Relaxed structures from a DFT study of these cases:
- MoO2Cl2 adsorbed on a full inhibitor layer of ethanol (bound by EtOH → C2H5O* + H*; 5.1 per nm²) on bare C54-TiSi2(001)
- the reaction [C2H5O]* + MoO2Cl2 → Cl* + [C2H5O]MoO2Cl at a full inhibitor layer of ethanol (bound by EtOH → C2H5O* + H*; 5.1 per nm²) on bare C54-TiSi2(001)
- the reaction MoO2Cl2 → MoOCl2* + O* at a full inhibitor layer of ethanol (bound by EtOH → C2H5O* + H*; 5.1 per nm²) on bare C54-TiSi2(001)
- the reaction MoO2Cl2 → MoO2Cl* + Cl* at a full inhibitor layer of ethanol (bound by EtOH → C2H5O* + H*; 5.1 per nm²) on bare C54-TiSi2(001)
- MoO2Cl2 adsorbed on a full inhibitor layer of ethanol (bound by EtOH → C2H5O* + H*; 5.1 per nm²), less one molecule per cell, on bare C54-TiSi2(001)
- the reaction MoO2Cl2 → MoO2Cl* + Cl* at a full inhibitor layer of ethanol (bound by EtOH → C2H5O* + H*; 5.1 per nm²), less one molecule per cell, on bare C54-TiSi2(001)

They can include metastable forms and reference structures, such as a clean host or a free molecule. Learned potentials proposed many of the starting structures, and made any amorphous part.

A slab (C16Cl2H48MoO10Si64Ti32), relaxed in r2SCAN+rVV10 with the first 48 atoms held:
173
Lattice="12.5473 0 0 -1.763 12.492 0 0 0 27.5" pbc="T T F"
Si 4.962 0.254 6
Ti 2.242 0.781 6
Si 12.07 1.307 6
Si 9.447 1.816 6
Ti 6.727 2.342 6
Si 4.008 2.869 6
Si 1.384 3.377 6
Ti 11.212 3.904 6
Si 8.493 4.43 6
Si 5.869 4.939 6
Ti 3.15 5.465 6
Si 0.43 5.992 6
Si 10.354 6.5 6
Ti 7.634 7.027 6
Si 4.915 7.553 6
Si 2.292 8.062 6
Ti -0.428 8.588 6
Si 9.4 9.115 6
Si 6.776 9.623 6
Ti 4.057 10.15 6
Si 1.338 10.676 6
Si -1.286 11.184 6
Ti 8.542 11.711 6
Si 5.822 12.238 6
Ti 0 0 8.127
Si 9.828 0.527 8.127
Si 7.204 1.035 8.127
Ti 4.485 1.562 8.127
Si 1.765 2.088 8.127
Si 11.689 2.596 8.127
Ti 8.97 3.123 8.127
Si 6.25 3.65 8.127
Si 3.627 4.158 8.127
Ti 0.907 4.684 8.127
Si 10.735 5.211 8.127
Si 8.112 5.719 8.127
Ti 5.392 6.246 8.127
Si 2.673 6.773 8.127
Si 0.049 7.281 8.127
Ti 9.877 7.808 8.127
Si 7.158 8.334 8.127
Si 4.534 8.842 8.127
Ti 1.815 9.369 8.127
Si -0.905 9.896 8.127
Si 9.019 10.404 8.127
Ti 6.299 10.931 8.127
Si 3.58 11.457 8.127
Si 0.956 11.965 8.127
Ti 10.777 1.546 10.228
Si -0.02 3.645 10.248
Si 1.818 5.735 10.246
Ti 3.605 7.797 10.247
Si 0.907 8.321 10.245
Si 7.216 11.991 10.246
Ti 4.537 12.479 10.244
Si 3.618 0.455 10.267
Si 0.936 1.029 10.251
Si 8.063 2.097 10.342
Si 5.388 2.576 10.304
Ti 2.695 3.126 10.296
Si 9.861 4.171 10.273
Si 4.479 5.185 10.301
Ti 11.658 6.266 10.347
Si 8.934 6.75 10.252
Si 10.817 8.872 10.267
Ti 8.093 9.36 10.28
Si 5.41 9.872 10.268
Si 2.733 10.4 10.264
Ti 0.025 10.954 10.329
Si 9.851 11.446 10.265
Ti 7.161 4.69 10.395
Si 6.279 7.275 10.371
Si 2.947 1.608 12.249
Si 11.315 0.205 12.294
Si 10.459 2.91 12.264
Si -0.283 4.839 12.315
Si 3.913 6.418 12.291
Si 8.765 7.975 12.318
Si 3.092 9.174 12.304
Si 0.459 9.476 12.28
Si 7.595 10.809 12.281
Si 5 11.083 12.286
Si 5.996 1.263 12.366
Si 2.184 4.488 12.41
Si 7.375 3.311 12.497
Ti 0.439 2.326 12.552
Ti 4.661 3.724 12.592
Ti 9.618 5.462 12.569
Si 7.107 6.222 12.562
Ti 1.394 7.032 12.59
Si 11.246 7.657 12.551
Ti 5.783 8.632 12.588
Ti 10.261 10.139 12.588
Ti 2.367 11.666 12.638
Si -0.483 12.271 12.552
Ti 8.648 0.771 12.651
H 3.811 2.232 13.384
H 9.67 2.338 13.44
H 4.771 7.037 13.406
H 5.333 0.621 13.593
H 2.955 4.043 13.692
H 7.939 3.606 13.846
H 11.432 7.341 14.002
H -0.435 11.924 14.006
O 6.802 6.159 14.198
O 0.45 2.443 14.352
O 9.807 5.436 14.357
O 1.468 7.229 14.385
O 10.089 10.307 14.373
O 2.031 11.538 14.403
O 8.511 0.746 14.468
O 6.039 8.683 14.608
H 6.228 10.747 14.674
Cl 5.274 3.593 14.8
H 1.386 9.158 15.046
H 3.877 10.103 15.294
H 11.51 3.366 15.379
H 0.537 4.164 15.438
C 1.564 8.151 15.446
C 6.013 9.927 15.359
H 8.71 11.388 15.409
H 10.361 12.032 15.413
H 3.194 1.42 15.543
H 8.601 2.52 15.494
C 0.038 3.184 15.471
H 10.059 7.126 15.472
C 9.769 11.105 15.482
C 8.858 1.461 15.636
C 9.709 6.09 15.591
C 1.622 11.773 15.72
H 9.948 1.396 15.766
H 2.592 8.125 15.82
H 0.537 11.6 15.78
H 8.653 6.123 15.851
Mo 6.349 6.97 15.864
C 4.679 10.151 16.031
H 4.793 0.879 16.055
H 2.42 5.49 16.093
H 6.824 9.879 16.09
C 3.724 0.689 16.157
H -0.451 7.904 16.174
O 4.554 6.969 16.387
H 2.109 11.036 16.371
H 11.509 5.369 16.55
C 0.571 7.851 16.549
H 4.667 11.147 16.477
H 7.064 0.992 16.722
C 10.434 5.396 16.72
H -0.126 1.489 16.794
C 0.353 2.471 16.768
H 3.64 4.392 16.756
O 7.376 7.95 16.765
H 4.489 9.414 16.812
H 9.461 9.462 16.842
C 10.048 10.38 16.78
C 8.145 0.919 16.854
H 1.428 2.337 16.886
H 10.058 4.379 16.851
H 11.107 10.127 16.856
C 2.986 5.231 16.991
H 0.737 6.86 16.973
H 6.65 12.369 17.036
H 3.442 0.842 17.202
Cl 6.743 5.081 17.222
H 0.68 8.588 17.35
C 3.793 6.419 17.463
H -0.018 3.056 17.613
H 10.242 5.946 17.644
H 9.783 11.016 17.628
H 8.417 1.507 17.733
H 2.285 4.926 17.773
H 3.142 7.222 17.827
H 4.475 6.138 18.269

A slab (C16Cl2H48MoO10Si64Ti32, net moment 1 μB), relaxed in r2SCAN+rVV10 with the first 48 atoms held:
173
Lattice="12.5473 0 0 -1.763 12.492 0 0 0 27.5" pbc="T T F"
Si 4.962 0.254 6
Ti 2.242 0.781 6
Si 12.07 1.307 6
Si 9.447 1.816 6
Ti 6.727 2.342 6
Si 4.008 2.869 6
Si 1.384 3.377 6
Ti 11.212 3.904 6
Si 8.493 4.43 6
Si 5.869 4.939 6
Ti 3.15 5.465 6
Si 0.43 5.992 6
Si 10.354 6.5 6
Ti 7.634 7.027 6
Si 4.915 7.553 6
Si 2.292 8.062 6
Ti -0.428 8.588 6
Si 9.4 9.115 6
Si 6.776 9.623 6
Ti 4.057 10.15 6
Si 1.338 10.676 6
Si -1.286 11.184 6
Ti 8.542 11.711 6
Si 5.822 12.238 6
Ti 0 0 8.127
Si 9.828 0.527 8.127
Si 7.204 1.035 8.127
Ti 4.485 1.562 8.127
Si 1.765 2.088 8.127
Si 11.689 2.596 8.127
Ti 8.97 3.123 8.127
Si 6.25 3.65 8.127
Si 3.627 4.158 8.127
Ti 0.907 4.684 8.127
Si 10.735 5.211 8.127
Si 8.112 5.719 8.127
Ti 5.392 6.246 8.127
Si 2.673 6.773 8.127
Si 0.049 7.281 8.127
Ti 9.877 7.808 8.127
Si 7.158 8.334 8.127
Si 4.534 8.842 8.127
Ti 1.815 9.369 8.127
Si -0.905 9.896 8.127
Si 9.019 10.404 8.127
Ti 6.299 10.931 8.127
Si 3.58 11.457 8.127
Si 0.956 11.965 8.127
Ti 10.777 1.546 10.227
Si -0.018 3.644 10.247
Si 1.819 5.733 10.245
Si 8.931 6.751 10.249
Ti 3.602 7.797 10.245
Si 0.906 8.32 10.243
Si 7.213 11.993 10.245
Ti 4.535 12.481 10.243
Si 3.617 0.457 10.268
Si 0.938 1.03 10.251
Si 8.062 2.098 10.342
Si 5.387 2.577 10.306
Ti 2.694 3.127 10.298
Si 9.862 4.168 10.27
Si 4.48 5.187 10.307
Ti 11.658 6.265 10.347
Si 10.817 8.872 10.266
Ti 8.094 9.363 10.28
Si 5.413 9.868 10.27
Si 2.732 10.4 10.264
Ti 0.024 10.955 10.328
Si 9.85 11.447 10.264
Ti 7.162 4.689 10.391
Si 6.274 7.271 10.387
Si 11.313 0.205 12.293
Si 2.947 1.61 12.25
Si 10.461 2.911 12.261
Si -0.283 4.837 12.313
Si 3.907 6.424 12.297
Si 8.758 7.972 12.317
Si 3.089 9.174 12.304
Si 0.453 9.473 12.278
Si 7.598 10.816 12.28
Si 5 11.085 12.284
Si 5.993 1.261 12.365
Si 2.188 4.49 12.414
Si 7.376 3.313 12.494
Si -0.484 12.272 12.549
Ti 0.439 2.326 12.554
Ti 4.664 3.722 12.604
Ti 9.614 5.461 12.557
Si 7.099 6.207 12.558
Ti 1.389 7.032 12.589
Si 11.241 7.657 12.553
Ti 5.786 8.647 12.617
Ti 10.259 10.139 12.587
Ti 2.364 11.665 12.638
Ti 8.645 0.774 12.65
H 3.809 2.229 13.387
H 9.667 2.345 13.437
H 4.74 7.052 13.421
H 5.33 0.612 13.59
H 2.959 4.045 13.699
H 7.939 3.608 13.842
H 11.422 7.346 14.005
H -0.443 11.921 14.003
O 6.733 6.132 14.162
O 9.797 5.434 14.343
O 0.446 2.449 14.352
O 1.459 7.228 14.38
O 10.085 10.306 14.37
O 2.013 11.537 14.399
O 8.511 0.755 14.465
O 6.02 8.736 14.597
H 6.186 10.801 14.688
Cl 5.279 3.533 14.805
H 1.372 9.15 15.058
H 3.851 10.119 15.314
H 11.511 3.371 15.388
H 0.539 4.168 15.443
C 5.987 9.968 15.363
H 8.709 11.383 15.414
H 10.36 12.027 15.415
H 8.603 2.529 15.491
C 0.04 3.188 15.476
H 10 7.128 15.463
C 1.555 8.141 15.45
C 9.769 11.1 15.483
H 3.198 1.414 15.566
C 8.857 1.469 15.635
C 9.673 6.085 15.577
C 1.603 11.763 15.718
H 9.946 1.402 15.766
H 8.612 6.089 15.827
H 2.584 8.112 15.821
H 0.516 11.601 15.772
Mo 6.354 6.981 15.873
C 4.656 10.168 16.048
H 4.791 0.849 16.072
H 2.446 5.492 16.079
H 6.804 9.921 16.086
C 3.72 0.67 16.171
H -0.459 7.876 16.179
O 4.546 7.023 16.396
H 2.08 11.014 16.361
H 11.477 5.387 16.543
H 4.635 11.158 16.507
C 0.565 7.826 16.551
H 7.06 1.009 16.717
H 3.683 4.408 16.73
C 10.401 5.404 16.712
H -0.117 1.489 16.793
C 0.36 2.472 16.769
H 10.034 4.385 16.847
O 7.374 7.974 16.768
H 4.481 9.417 16.818
H 9.459 9.456 16.842
H 11.109 10.114 16.849
C 10.051 10.371 16.778
C 8.139 0.93 16.851
H 1.436 2.339 16.883
C 3.015 5.233 16.974
H 0.739 6.833 16.966
H 6.64 12.379 17.034
H 3.438 0.812 17.217
Cl 6.739 5.073 17.213
H 0.671 8.557 17.358
C 3.801 6.43 17.461
H -0.009 3.053 17.617
H 10.201 5.957 17.633
H 9.793 11.007 17.628
H 8.414 1.518 17.729
H 2.319 4.906 17.752
H 3.132 7.212 17.84
H 4.485 6.148 18.265

A slab (C14ClH43O7Si64Ti32), relaxed in r2SCAN+rVV10 with the first 48 atoms held:
161
Lattice="12.5473 0 0 -1.763 12.492 0 0 0 27.5" pbc="T T F"
Si 4.962 0.254 6
Ti 2.242 0.781 6
Si 12.07 1.307 6
Si 9.447 1.816 6
Ti 6.727 2.342 6
Si 4.008 2.869 6
Si 1.384 3.377 6
Ti 11.212 3.904 6
Si 8.493 4.43 6
Si 5.869 4.939 6
Ti 3.15 5.465 6
Si 0.43 5.992 6
Si 10.354 6.5 6
Ti 7.634 7.027 6
Si 4.915 7.553 6
Si 2.292 8.062 6
Ti -0.428 8.588 6
Si 9.4 9.115 6
Si 6.776 9.623 6
Ti 4.057 10.15 6
Si 1.338 10.676 6
Si -1.286 11.184 6
Ti 8.542 11.711 6
Si 5.822 12.238 6
Ti 0 0 8.127
Si 9.828 0.527 8.127
Si 7.204 1.035 8.127
Ti 4.485 1.562 8.127
Si 1.765 2.088 8.127
Si 11.689 2.596 8.127
Ti 8.97 3.123 8.127
Si 6.25 3.65 8.127
Si 3.627 4.158 8.127
Ti 0.907 4.684 8.127
Si 10.735 5.211 8.127
Si 8.112 5.719 8.127
Ti 5.392 6.246 8.127
Si 2.673 6.773 8.127
Si 0.049 7.281 8.127
Ti 9.877 7.808 8.127
Si 7.158 8.334 8.127
Si 4.534 8.842 8.127
Ti 1.815 9.369 8.127
Si -0.905 9.896 8.127
Si 9.019 10.404 8.127
Ti 6.299 10.931 8.127
Si 3.58 11.457 8.127
Si 0.956 11.965 8.127
Ti 10.774 1.56 10.247
Si 7.21 11.99 10.237
Ti 6.288 0.009 10.303
Si 3.59 0.51 10.302
Si 0.935 1.045 10.264
Si 8.076 2.064 10.277
Si 5.383 2.599 10.312
Ti 2.684 3.149 10.311
Si -0.048 3.662 10.259
Si 9.858 4.197 10.269
Ti 7.156 4.679 10.256
Si 4.442 5.213 10.284
Si 1.835 5.727 10.284
Ti 11.649 6.269 10.344
Si 8.947 6.739 10.253
Si 6.314 7.281 10.27
Ti 3.613 7.772 10.331
Si 0.898 8.326 10.253
Si 10.8 8.848 10.279
Ti 8.098 9.359 10.283
Si 5.41 9.872 10.262
Si 2.728 10.389 10.266
Ti 0.025 10.96 10.339
Si 9.86 11.44 10.257
Si 11.313 0.174 12.282
Si 2.985 1.709 12.318
Si 10.419 2.943 12.302
Si 7.505 3.348 12.329
Si -0.307 4.862 12.329
Si 6.637 6.071 12.313
Si 8.651 7.914 12.296
Si 3.086 9.184 12.317
Si 0.438 9.475 12.307
Si 7.574 10.814 12.274
Si 4.986 11.057 12.301
Si 6.039 1.354 12.439
Si 2.264 4.501 12.51
Ti 8.673 0.791 12.618
Ti 0.419 2.333 12.589
Ti 4.914 3.894 12.556
Ti 9.323 5.409 12.619
Si 4.091 6.424 12.552
Ti 1.364 7.028 12.596
Si 11.196 7.624 12.564
Ti 5.924 8.64 12.58
Ti 10.241 10.12 12.572
Ti 2.302 11.631 12.602
Si -0.472 12.279 12.56
H 3.938 2.315 13.387
H 9.774 2.251 13.523
H 8.186 3.951 13.562
H 5.653 0.96 13.829
H 2.306 4.015 13.948
H 4.098 6.897 13.983
H 11.328 7.322 14.025
H -0.408 11.906 14.014
O 8.321 0.752 14.402
O 0.193 2.374 14.379
O 9.467 5.646 14.402
O 1.457 6.966 14.376
O 6.102 8.793 14.363
O 10.069 10.25 14.36
O 2.173 11.698 14.388
Cl 5.268 4.066 14.848
H 7.234 2.23 15.305
H 11.542 3.72 15.326
H 6.404 10.577 15.304
H 2.44 1.239 15.388
H 8.186 6.898 15.38
C 8.024 1.51 15.548
C 6.144 9.537 15.548
C 9.848 11.003 15.517
H 8.82 11.395 15.489
H 10.526 11.868 15.5
C -0.172 3.037 15.554
C 9.067 6.275 15.589
H 4.021 9.864 15.604
H 2.124 5.601 15.725
C 1.674 6.602 15.707
C 1.716 11.863 15.699
H 8.917 2.087 15.831
H 0.79 11.281 15.819
H 4.139 1.425 15.857
H 0.678 3.653 15.88
H 9.879 6.943 15.908
C 3.235 0.834 16.019
H -0.355 5.953 16.032
H 2.404 7.297 16.143
H 6.941 9.132 16.188
H 11.139 1.443 16.311
H 7.922 4.615 16.341
C 4.806 9.473 16.257
H 6.688 0.05 16.386
H 2.463 11.438 16.381
C 0.373 6.628 16.486
H -0.053 7.633 16.487
H 4.56 8.441 16.512
C 11.975 2.062 16.643
C 7.574 0.615 16.684
C 8.75 5.251 16.661
H 9.407 9.307 16.775
H 11.104 9.809 16.796
C 10.074 10.171 16.763
H 0.263 1.406 16.899
H 9.622 4.624 16.862
H 6.596 12.399 16.963
H 2.935 0.942 17.065
H 4.83 10.066 17.174
H 11.672 2.605 17.541
H 0.545 6.317 17.52
H 7.322 1.218 17.559
H 8.463 5.753 17.588
H 9.887 10.77 17.657

A molecule (C2ClH5MoO3), relaxed in r2SCAN+rVV10:
12
C2ClH5MoO3
C -1.2 1.289 0.208
C 0.22 0.936 0.58
O 0.815 0.126 -0.446
H -1.813 0.39 0.138
H -1.227 1.813 -0.747
H -1.629 1.938 0.973
H 0.849 1.825 0.658
H 0.261 0.398 1.532
Mo 0.816 -1.706 -0.701
O 0.46 -2.044 -2.314
O -0.386 -2.385 0.266
Cl 2.835 -2.58 -0.147

A slab (C14Cl2H42MoO9Si64Ti32), relaxed in r2SCAN+rVV10 with the first 48 atoms held:
164
Lattice="12.5473 0 0 -1.763 12.492 0 0 0 25" pbc="T T F"
Si 4.962 0.254 6
Ti 2.242 0.781 6
Si 12.07 1.307 6
Si 9.447 1.816 6
Ti 6.727 2.342 6
Si 4.008 2.869 6
Si 1.384 3.377 6
Ti 11.212 3.904 6
Si 8.493 4.43 6
Si 5.869 4.939 6
Ti 3.15 5.465 6
Si 0.43 5.992 6
Si 10.354 6.5 6
Ti 7.634 7.027 6
Si 4.915 7.553 6
Si 2.292 8.062 6
Ti -0.428 8.588 6
Si 9.4 9.115 6
Si 6.776 9.623 6
Ti 4.057 10.15 6
Si 1.338 10.676 6
Si -1.286 11.184 6
Ti 8.542 11.711 6
Si 5.822 12.238 6
Ti 0 0 8.127
Si 9.828 0.527 8.127
Si 7.204 1.035 8.127
Ti 4.485 1.562 8.127
Si 1.765 2.088 8.127
Si 11.689 2.596 8.127
Ti 8.97 3.123 8.127
Si 6.25 3.65 8.127
Si 3.627 4.158 8.127
Ti 0.907 4.684 8.127
Si 10.735 5.211 8.127
Si 8.112 5.719 8.127
Ti 5.392 6.246 8.127
Si 2.673 6.773 8.127
Si 0.049 7.281 8.127
Ti 9.877 7.808 8.127
Si 7.158 8.334 8.127
Si 4.534 8.842 8.127
Ti 1.815 9.369 8.127
Si -0.905 9.896 8.127
Si 9.019 10.404 8.127
Ti 6.299 10.931 8.127
Si 3.58 11.457 8.127
Si 0.956 11.965 8.127
Si 0.903 8.325 10.242
Si 9.847 11.432 10.249
Ti 4.526 12.48 10.244
Si 3.578 0.53 10.315
Si 0.92 1.046 10.292
Ti 10.763 1.545 10.276
Si 8.029 2.049 10.268
Si 5.378 2.598 10.315
Ti 2.676 3.14 10.327
Si -0.054 3.669 10.266
Si 9.925 4.171 10.261
Si 4.492 5.18 10.251
Si 1.823 5.726 10.292
Ti 11.661 6.272 10.317
Si 8.941 6.738 10.26
Si 6.302 7.285 10.27
Ti 3.614 7.801 10.271
Si 10.807 8.859 10.286
Ti 8.111 9.34 10.257
Si 5.411 9.871 10.268
Si 2.726 10.428 10.263
Si 7.228 11.961 10.257
Ti 7.2 4.627 10.354
Ti 0.019 10.964 10.352
Si 11.306 0.14 12.302
Si 6.021 1.342 12.338
Si -0.334 4.896 12.31
Si 6.699 6.112 12.316
Si 4.088 6.344 12.296
Si 8.643 7.939 12.328
Si 3.095 9.215 12.296
Si 0.428 9.45 12.297
Si 7.586 10.726 12.295
Si 5.021 11.091 12.304
Si 2.911 1.702 12.372
Si 10.23 2.885 12.365
Ti 0.276 2.321 12.546
Si 2.216 4.478 12.509
Ti 8.583 0.705 12.613
Si 7.713 3.254 12.553
Ti 4.924 3.896 12.612
Ti 9.433 5.428 12.577
Ti 1.461 7.06 12.598
Si 11.208 7.584 12.556
Ti 5.831 8.572 12.608
Ti 10.254 10.095 12.587
Ti 2.375 11.678 12.62
Si -0.47 12.309 12.615
H 5.259 0.697 13.516
H 3.677 2.227 13.571
H 11.13 2.475 13.603
H 7.605 3.603 14.004
H 2.403 4.165 13.963
H 11.395 7.256 14.01
H -0.365 11.989 14.087
O 8.592 0.677 14.395
O 5.135 3.845 14.4
O 9.653 5.328 14.355
O 1.549 6.914 14.384
O 5.766 8.473 14.401
O 10.355 10.064 14.367
O 2.205 11.319 14.371
O 0.781 2.283 14.454
H 2.33 9.44 15.141
H 6.264 5.906 15.242
H 11.223 4.386 15.255
H 6.695 10.669 15.356
H 4.926 2.121 15.481
C 10.279 4.879 15.528
H 1.046 5.285 15.503
C 2.295 10.484 15.49
C 5.219 3.171 15.627
C 1.551 6.253 15.621
H 7.606 6.999 15.62
H 9.821 7.795 15.612
H -0.772 9.371 15.644
H 8.334 11.311 15.569
C 8.559 0.299 15.748
H 9.134 3.067 15.663
C 5.665 7.936 15.694
C 10.739 9.736 15.674
H 4.422 10.689 15.695
H 6.27 3.181 15.948
H 2.591 6.043 15.9
C 6.578 6.739 15.875
H 4.616 7.657 15.87
C 7.304 11.377 15.922
H 7.526 0.401 16.104
Mo 0.593 1.632 16.097
H 10.537 5.748 16.145
H 1.385 10.61 16.088
C 9.816 8.681 16.25
O 11.825 0.597 16.261
H 9.187 0.992 16.317
H 3.285 3.789 16.336
C 9.383 3.925 16.289
H 8.794 9.058 16.307
H 10.72 10.65 16.278
C 3.527 10.817 16.306
H -0.17 7.278 16.402
H 5.92 8.724 16.413
H 8.455 4.421 16.58
C 4.325 3.817 16.664
C 0.863 7.076 16.69
H 3.482 11.849 16.657
H 4.61 4.857 16.828
H 1.374 8.028 16.844
Cl 2.512 0.686 16.894
H 6.553 6.408 16.917
H 7.28 11.1 16.98
H 9.892 3.572 17.188
H 3.601 10.157 17.174
H 10.139 8.397 17.254
H 4.393 3.279 17.612
Cl 0.364 3.379 17.555
H 0.857 6.525 17.633

A slab (C14Cl2H42MoO9Si64Ti32), relaxed in r2SCAN+rVV10 with the first 48 atoms held:
164
Lattice="12.5473 0 0 -1.763 12.492 0 0 0 25" pbc="T T F"
Si 4.962 0.254 6
Ti 2.242 0.781 6
Si 12.07 1.307 6
Si 9.447 1.816 6
Ti 6.727 2.342 6
Si 4.008 2.869 6
Si 1.384 3.377 6
Ti 11.212 3.904 6
Si 8.493 4.43 6
Si 5.869 4.939 6
Ti 3.15 5.465 6
Si 0.43 5.992 6
Si 10.354 6.5 6
Ti 7.634 7.027 6
Si 4.915 7.553 6
Si 2.292 8.062 6
Ti -0.428 8.588 6
Si 9.4 9.115 6
Si 6.776 9.623 6
Ti 4.057 10.15 6
Si 1.338 10.676 6
Si -1.286 11.184 6
Ti 8.542 11.711 6
Si 5.822 12.238 6
Ti 0 0 8.127
Si 9.828 0.527 8.127
Si 7.204 1.035 8.127
Ti 4.485 1.562 8.127
Si 1.765 2.088 8.127
Si 11.689 2.596 8.127
Ti 8.97 3.123 8.127
Si 6.25 3.65 8.127
Si 3.627 4.158 8.127
Ti 0.907 4.684 8.127
Si 10.735 5.211 8.127
Si 8.112 5.719 8.127
Ti 5.392 6.246 8.127
Si 2.673 6.773 8.127
Si 0.049 7.281 8.127
Ti 9.877 7.808 8.127
Si 7.158 8.334 8.127
Si 4.534 8.842 8.127
Ti 1.815 9.369 8.127
Si -0.905 9.896 8.127
Si 9.019 10.404 8.127
Ti 6.299 10.931 8.127
Si 3.58 11.457 8.127
Si 0.956 11.965 8.127
Si 4.496 5.168 10.245
Si 0.908 8.321 10.244
Ti 8.112 9.341 10.248
Si 9.848 11.431 10.249
Ti 4.529 12.478 10.243
Si 3.58 0.527 10.308
Si 0.921 1.045 10.292
Ti 10.762 1.543 10.276
Si 8.028 2.05 10.273
Si 5.38 2.597 10.316
Ti 2.673 3.139 10.318
Si -0.056 3.67 10.267
Si 9.921 4.171 10.259
Si 1.823 5.727 10.293
Ti -0.885 6.271 10.313
Si 8.94 6.743 10.263
Si 6.304 7.278 10.273
Ti 3.617 7.801 10.278
Si 10.807 8.86 10.285
Si 5.413 9.869 10.266
Si 2.726 10.43 10.261
Si 7.234 11.951 10.262
Ti 7.201 4.625 10.366
Ti 0.022 10.963 10.358
Si 11.307 0.138 12.302
Si 6.024 1.339 12.337
Si -0.347 4.894 12.314
Si 6.688 6.114 12.33
Si 4.077 6.323 12.282
Si 8.624 7.953 12.332
Si 3.075 9.222 12.296
Si 0.419 9.437 12.301
Si 7.581 10.703 12.306
Si 5.012 11.086 12.303
Si 2.925 1.706 12.353
Si 10.234 2.887 12.362
Ti 0.282 2.322 12.539
Si 2.205 4.467 12.503
Si 11.198 7.574 12.545
Ti 8.588 0.699 12.603
Si 7.722 3.246 12.573
Ti 4.917 3.883 12.621
Ti 9.429 5.431 12.574
Ti 1.459 7.051 12.608
Ti 5.815 8.57 12.596
Ti 10.259 10.094 12.589
Ti 2.373 11.688 12.621
Si -0.474 12.317 12.619
H 5.258 0.68 13.51
H 3.737 2.292 13.507
H 11.145 2.466 13.589
H 7.617 3.528 14.038
H 2.416 4.153 13.955
H 11.362 7.215 13.996
H -0.37 12.016 14.099
O 8.605 0.692 14.382
O 0.774 2.278 14.447
O 5.165 3.85 14.411
O 9.508 5.274 14.359
O 1.539 6.88 14.395
O 5.568 8.414 14.378
O 10.372 10.045 14.366
O 2.162 11.347 14.37
H 4.9 6.649 15.165
H 2.162 9.5 15.219
H 9.654 3.476 15.311
H 1.101 5.185 15.446
H 4.726 2.155 15.47
C 9.737 4.55 15.538
C 5.032 7.7 15.464
H 9.729 7.734 15.543
C 2.206 10.558 15.524
H 6.619 10.783 15.539
C 5.282 3.097 15.587
C 1.5 6.194 15.619
H -0.803 9.224 15.618
H 8.304 11.332 15.603
H 6.343 2.839 15.722
H 4.036 8.105 15.686
C 10.729 9.641 15.66
H 4.347 10.622 15.702
C 8.631 0.423 15.758
H 10.767 4.738 15.867
H 2.529 6.081 15.984
C 7.305 11.489 16.011
Mo 0.597 1.57 16.067
H 1.314 10.773 16.124
O 11.948 0.394 16.174
H 7.627 0.608 16.161
H 9.324 1.127 16.235
C 9.749 8.614 16.19
H 8.744 9.036 16.232
H 7.725 4.785 16.257
H -0.383 6.994 16.286
H 10.752 10.53 16.299
C 3.468 10.841 16.313
H 6.914 7.37 16.448
C 8.745 4.929 16.618
C 0.648 6.924 16.637
H 3.498 11.891 16.611
H 3.697 4.09 16.654
C 5.935 7.796 16.674
C 4.758 3.866 16.781
H 1.026 7.933 16.813
H 5.304 4.804 16.906
H 8.865 5.972 16.912
Cl 2.579 0.904 16.99
H 6.069 8.835 16.977
H 7.335 11.289 17.085
H 10.038 8.304 17.198
H 3.505 10.223 17.214
Cl 0.072 3.271 17.501
H 8.897 4.301 17.499
H 5.502 7.245 17.512
H 0.654 6.378 17.582
H 4.872 3.272 17.69
